Relaxed structures: P21/c Sr2B2O5(001) on Fm-3m CaF2(110)

1 cell of Sr2B2O5(001) on 2 of CaF2(110), with [010] along [001]; the film is strained by +1.7% and −0.6% in the plane and +0.0% along its normal. The learned potential PET-MAD placed the film on the substrate, for up to three pairs of terminations. DFT then relaxed up to 6 Å on each side of the interface, with the rest of the substrate held and the rest of the film rigid, and the same atoms of each slab alone.

The interface (16 B, 20 Ca, 40 F, 40 O and 16 Sr atoms), relaxed in r2SCAN+rVV10:
132
Lattice="0 5.4269 0 -7.6747 0 0 0 0 56" pbc="T T F"
F -7.672 1.426 7.532
F -3.835 1.426 7.532
F -7.671 4 7.54
F -3.834 4 7.54
Ca -5.753 2.713 7.72
Ca -1.916 2.713 7.72
Ca -7.673 0 9.391
Ca -3.836 0 9.391
F -5.754 1.349 9.495
F -1.917 1.349 9.495
F -5.754 4.078 9.496
F -1.916 4.078 9.496
F -7.673 1.355 11.378
F -3.836 1.355 11.378
Ca -5.755 2.713 11.414
Ca -1.918 2.713 11.414
F -7.674 4.071 11.379
F -3.836 4.071 11.379
Ca -3.837 0 13.308
Ca 0 0 13.308
F -5.756 1.357 13.308
F -1.919 1.357 13.308
F -5.756 4.07 13.308
F -1.919 4.07 13.308
F -3.837 1.357 15.227
F 0 1.357 15.227
Ca -5.756 2.713 15.227
Ca -1.919 2.713 15.227
F -3.837 4.07 15.227
F 0 4.07 15.227
Ca -3.837 0 17.145
Ca 0 0 17.145
F -5.756 1.357 17.145
F -1.919 1.357 17.145
F -5.756 4.07 17.145
F -1.919 4.07 17.145
F -3.837 1.357 19.064
F 0 1.357 19.064
Ca -5.756 2.713 19.064
Ca -1.919 2.713 19.064
F -3.837 4.07 19.064
F 0 4.07 19.064
Ca -7.674 0.002 20.954
F -5.736 1.357 20.986
F -1.939 1.358 20.989
F -5.758 4.071 20.979
F -1.918 4.072 20.974
Ca -3.839 5.424 20.987
F -7.669 1.368 22.84
Ca -5.744 2.721 22.911
Ca -1.931 2.72 22.9
F -0.007 4.048 22.857
F -3.835 4.084 22.885
F -3.84 1.367 22.967
Ca -7.657 5.402 24.678
F -5.731 4.08 24.767
F -1.961 4.128 24.774
Ca -3.853 0.052 24.877
F -5.864 1.386 24.907
F -1.804 1.412 24.885
O -7.601 4.622 26.791
Sr -2.001 2.895 26.897
O -3.838 1.286 27.018
Sr -5.875 2.787 27.019
O -3.976 4.35 27.051
B -4.211 0.125 27.626
B -0.427 5.407 27.779
O -0.289 1.33 27.876
O -1.184 4.623 28.704
O -4.941 0.287 28.825
O -5.843 3.551 29.517
B -5.735 4.895 29.702
B -1.929 4.795 29.889
Sr -0.227 2.188 30.282
O -2.362 3.622 30.431
O -2.097 0.566 30.493
Sr -4.152 1.976 30.619
O -6.293 0.206 30.704
O -0.194 2.96 32.637
Sr -2.365 4.693 32.735
O -4.181 0.914 32.946
O -4.394 3.275 32.901
Sr -6.257 4.904 33.071
B -4.592 2.083 33.508
B -0.75 2.207 33.629
O -0.674 0.858 33.767
O -1.509 3.014 34.546
O -5.332 1.907 34.707
O -6.162 4.064 35.49
B -6.088 2.714 35.628
B -2.248 2.835 35.746
Sr -0.582 0.013 36.184
O -2.656 4.004 36.311
O -2.449 1.644 36.351
Sr -4.474 0.229 36.522
O -6.642 1.958 36.619
O -0.589 4.668 38.534
Sr -2.694 2.947 38.637
O -4.793 4.375 38.762
O -4.463 1.299 38.879
Sr -6.601 2.727 38.967
B -4.924 0.129 39.407
B -1.107 0 39.537
O -0.964 1.343 39.688
O -1.902 4.637 40.442
O -5.648 0.285 40.617
O -6.578 3.576 41.371
B -6.441 4.919 41.523
B -2.621 4.79 41.655
Sr -0.941 2.189 42.097
O -3.08 3.62 42.183
O -2.751 0.544 42.302
Sr -4.846 1.971 42.422
O -6.959 0.247 42.529
O -0.908 2.997 44.416
Sr -3.042 4.694 44.536
O -5.093 3.276 44.679
O -4.842 0.909 44.771
Sr -6.955 4.892 44.865
B -5.289 2.088 45.294
B -1.422 2.261 45.443
O -1.33 0.904 45.567
O -2.122 3.081 46.384
O -6.073 1.927 46.454
O -6.922 4.041 47.345
B -6.81 2.683 47.464
B -2.975 2.898 47.55
Sr -1.336 0.106 47.901
O -3.222 1.661 48.007
O -3.396 4.085 48.048
Sr -5.176 0.275 48.12
O -7.258 1.856 48.427

The strained slab of P21/c Sr2B2O5(001) alone (16 B, 40 O and 16 Sr atoms), relaxed in r2SCAN+rVV10:
72
Lattice="0 5.4269 0 -7.6747 0 0 0 0 35.84" pbc="T T F"
O -7.624 4.599 7.069
Sr -2.034 3.011 7.397
O -3.814 1.399 7.469
O -3.987 4.399 7.486
Sr -5.871 2.847 7.596
B -0.396 0 8.035
B -4.234 0.206 7.959
O -0.286 1.359 8.156
O -5.084 0.378 9.124
O -1.118 4.667 9.053
O -5.859 3.622 9.935
B -5.782 4.981 10.061
B -1.91 4.821 10.208
Sr -0.243 2.189 10.637
O -2.356 3.637 10.723
O -2.113 0.581 10.826
Sr -4.156 1.998 10.962
O -6.307 0.286 11.084
O -0.192 2.977 12.976
Sr -2.363 4.709 13.074
O -4.392 3.291 13.24
O -4.179 0.93 13.285
Sr -6.255 4.92 13.41
B -4.59 2.1 13.847
B -0.748 2.223 13.967
O -0.672 0.874 14.105
O -1.507 3.03 14.885
O -5.33 1.923 15.046
O -6.16 4.08 15.829
B -6.086 2.73 15.967
B -2.246 2.852 16.085
Sr -0.58 0.029 16.523
O -2.654 4.021 16.65
O -2.447 1.66 16.689
Sr -4.472 0.245 16.86
O -6.64 1.975 16.958
O -0.588 4.685 18.872
Sr -2.692 2.963 18.975
O -4.791 4.391 19.101
O -4.461 1.315 19.218
Sr -6.599 2.743 19.306
B -4.922 0.145 19.746
B -1.105 0.016 19.876
O -0.962 1.359 20.027
O -1.9 4.654 20.781
O -5.646 0.301 20.956
O -6.576 3.592 21.709
B -6.439 4.935 21.862
B -2.619 4.806 21.994
Sr -0.939 2.205 22.436
O -3.078 3.636 22.521
O -2.749 0.56 22.641
Sr -4.844 1.987 22.761
O -6.957 0.263 22.868
O -0.907 3.013 24.755
Sr -3.04 4.71 24.875
O -5.092 3.292 25.018
O -4.841 0.925 25.11
Sr -6.953 4.908 25.204
B -5.287 2.104 25.633
B -1.421 2.277 25.782
O -1.328 0.92 25.905
O -2.121 3.097 26.723
O -6.072 1.943 26.793
O -6.92 4.057 27.684
B -6.809 2.699 27.803
B -2.973 2.914 27.889
Sr -1.334 0.122 28.24
O -3.22 1.677 28.346
O -3.394 4.101 28.387
Sr -5.175 0.291 28.459
O -7.256 1.872 28.766
